Relaxed point defects in MnGaSn (I4/mmm)

Each is one defect in a periodic cell, named by the atoms that it adds and removes. Nearby atoms may have rearranged, and its site needn't be the most stable one. Unless it was free, the lattice is the bulk crystal's, which may come from another functional.

One Mn vacancy (Ga20Mn19Sn20, net moment 2.7 μB), relaxed in r2SCAN:
59
Lattice="-4.2567 8.5134 0 8.5134 4.2567 0 -4.2567 0 -12.5139" pbc="T T T"
Ga -4.259 4.204 -10.94
Ga -0.004 4.257 -10.865
Ga 4.251 4.311 -10.938
Ga -4.269 8.517 -10.863
Ga 0.004 8.509 -10.866
Sn -2.21 2.128 -10.698
Sn 2.208 6.387 -10.702
Sn -6.39 6.387 -10.634
Sn -2.13 6.382 -10.63
Sn -2.132 10.645 -10.629
Sn -4.253 4.255 -8.169
Sn 4.263 4.256 -8.167
Sn 0.004 4.251 -8.141
Sn -4.257 8.525 -8.136
Sn 0.007 8.509 -8.141
Ga -2.125 2.129 -7.934
Ga -2.131 6.382 -7.901
Ga 2.134 6.382 -7.94
Ga -2.129 10.643 -7.899
Ga 2.133 10.643 -7.903
Mn -2.13 0.011 -6.255
Mn -2.127 4.246 -6.258
Mn 2.128 4.257 -6.257
Mn -4.257 6.385 -6.257
Mn 0.005 6.382 -6.258
Mn 4.261 6.384 -6.278
Mn -2.133 8.519 -6.254
Mn 2.133 8.508 -6.26
Mn -0.005 10.645 -6.256
Mn -0.005 2.129 -6.236
Ga -2.131 2.127 -4.58
Ga 2.122 2.131 -4.574
Ga -2.133 6.384 -4.611
Ga 2.129 6.384 -4.615
Ga 2.131 10.645 -4.613
Sn 4.253 4.263 -4.373
Sn -0.007 8.518 -4.373
Sn 4.257 8.502 -4.378
Sn -0.006 4.258 -4.347
Sn -4.261 8.515 -4.345
Sn -2.124 6.383 -1.88
Sn 2.132 6.381 -1.885
Sn 2.13 10.645 -1.884
Sn 2.048 2.127 -1.812
Sn 6.467 6.386 -1.815
Ga 4.269 8.51 -1.651
Ga 0.006 4.202 -1.576
Ga 4.26 4.256 -1.649
Ga -0.004 8.518 -1.648
Ga -4.254 8.566 -1.574
Mn 6.365 4.246 0
Mn -2.138 4.28 0
Mn 2.149 4.267 0
Mn 0.013 6.387 0
Mn 4.265 6.394 0
Mn -2.119 8.49 0
Mn 2.128 8.513 0
Mn -0.008 10.633 0
Mn 4.243 10.639 0

One Ga vacancy (Ga19Mn20Sn20, net moment 1.6 μB), relaxed in r2SCAN:
59
Lattice="-4.2567 8.5134 0 8.5134 4.2567 0 -4.2567 0 -12.5139" pbc="T T T"
Mn -0.043 2.108 -12.508
Mn -6.363 4.254 -12.509
Mn -2.128 4.262 -12.508
Mn -4.277 6.398 -12.505
Mn 4.167 4.257 -10.985
Ga 0.065 4.24 -10.948
Ga -4.262 4.275 -10.856
Ga -4.219 8.539 -10.85
Ga 0.014 8.488 -10.862
Sn -2.207 2.065 -10.651
Sn 2.147 6.284 -10.717
Sn -2.105 10.736 -10.715
Sn -2.14 6.379 -10.635
Sn -6.458 6.458 -10.643
Sn 0.003 4.251 -8.179
Sn 4.258 4.258 -8.18
Sn -4.271 4.248 -8.141
Sn -4.27 8.516 -8.131
Sn -0.008 8.525 -8.147
Ga -2.13 2.118 -7.909
Ga -2.127 6.383 -7.908
Ga 2.123 6.379 -7.944
Ga -2.13 10.643 -7.941
Ga 2.128 10.656 -7.904
Mn -2.128 4.248 -6.266
Mn 2.122 4.255 -6.274
Mn -4.261 6.391 -6.251
Mn -0.002 6.389 -6.27
Mn 4.253 6.368 -6.271
Mn -2.146 8.519 -6.254
Mn 2.122 8.517 -6.261
Mn -0.002 10.66 -6.267
Mn -0.007 2.118 -6.249
Mn 6.382 4.256 -6.221
Ga -2.136 2.122 -4.581
Ga 2.124 2.132 -4.617
Ga -2.134 6.388 -4.621
Ga 2.123 6.377 -4.627
Ga 2.127 10.647 -4.576
Sn -0.01 4.259 -4.387
Sn -0.002 8.525 -4.383
Sn 4.251 8.503 -4.38
Sn 4.243 4.258 -4.349
Sn -4.265 8.511 -4.295
Sn 2.122 2.14 -1.894
Sn -2.128 6.379 -1.9
Sn 2.123 6.379 -1.892
Sn 6.368 6.306 -1.829
Sn 2.119 10.716 -1.821
Ga 0.003 4.277 -1.67
Ga 0.033 8.522 -1.666
Ga 4.271 8.487 -1.667
Ga 4.313 4.247 -1.566
Ga -4.332 8.508 -1.462
Mn 0.002 2.198 -0.036
Mn 4.23 6.401 0
Mn -2.072 8.506 -0.031
Mn 2.129 8.519 -0.003
Mn 4.264 10.557 -0.032

One Sn vacancy (Ga20Mn20Sn19), relaxed in r2SCAN:
59
Lattice="-4.2567 8.5134 0 8.5134 4.2567 0 -4.2567 0 -12.5139" pbc="T T T"
Mn -4.239 2.102 -12.482
Mn 0.006 2.13 -12.496
Mn -6.373 4.249 -12.502
Mn -2.123 4.24 -12.493
Mn 2.171 4.261 -12.487
Mn -4.253 6.388 -12.497
Mn 0.016 6.379 -12.503
Mn -6.394 8.524 -12.48
Mn -2.113 8.514 -12.501
Mn 0.011 10.669 -12.483
Ga 0.013 8.51 -10.856
Ga -4.242 4.243 -10.842
Ga 0 4.244 -10.846
Ga -4.252 8.533 -10.849
Ga 4.298 4.278 -10.668
Sn -6.377 6.389 -10.611
Sn -2.123 6.386 -10.621
Sn 2.142 6.376 -10.616
Sn -2.11 10.653 -10.611
Sn -2.117 2.124 -10.502
Sn -4.196 4.201 -8.111
Sn -0.031 4.202 -8.114
Ga 4.216 4.199 -8.052
Sn 0.037 8.502 -8.126
Sn -4.29 8.581 -8.118
Ga 2.173 6.287 -7.911
Ga -2.147 6.411 -7.898
Ga -2.041 10.7 -7.899
Ga 2.135 10.655 -7.902
Mn 0.011 2.127 -6.258
Mn -2.107 4.239 -6.257
Mn 6.345 4.293 -6.306
Mn 4.317 6.315 -6.307
Mn 0.006 6.378 -6.259
Mn -2.111 8.541 -6.261
Mn 2.152 8.479 -6.261
Mn 0.04 10.657 -6.255
Mn 2.16 4.252 -6.237
Mn -4.251 6.386 -6.247
Ga -2.107 2.131 -4.654
Ga 2.169 2.132 -4.592
Ga -2.121 6.412 -4.6
Ga 2.129 6.378 -4.601
Ga 2.148 10.619 -4.606
Sn 4.275 4.247 -4.358
Sn 0.016 4.258 -4.357
Sn -4.253 8.514 -4.367
Sn 0.014 8.511 -4.368
Sn 4.272 8.493 -4.373
Sn 2.139 2.122 -1.853
Sn -2.122 6.385 -1.866
Sn 2.144 6.376 -1.868
Sn 6.4 6.38 -1.895
Sn 2.147 10.644 -1.87
Ga 0.011 4.25 -1.628
Ga 4.274 4.253 -1.626
Ga -4.24 8.514 -1.637
Ga 0.012 8.515 -1.632
Ga 4.271 8.516 -1.636
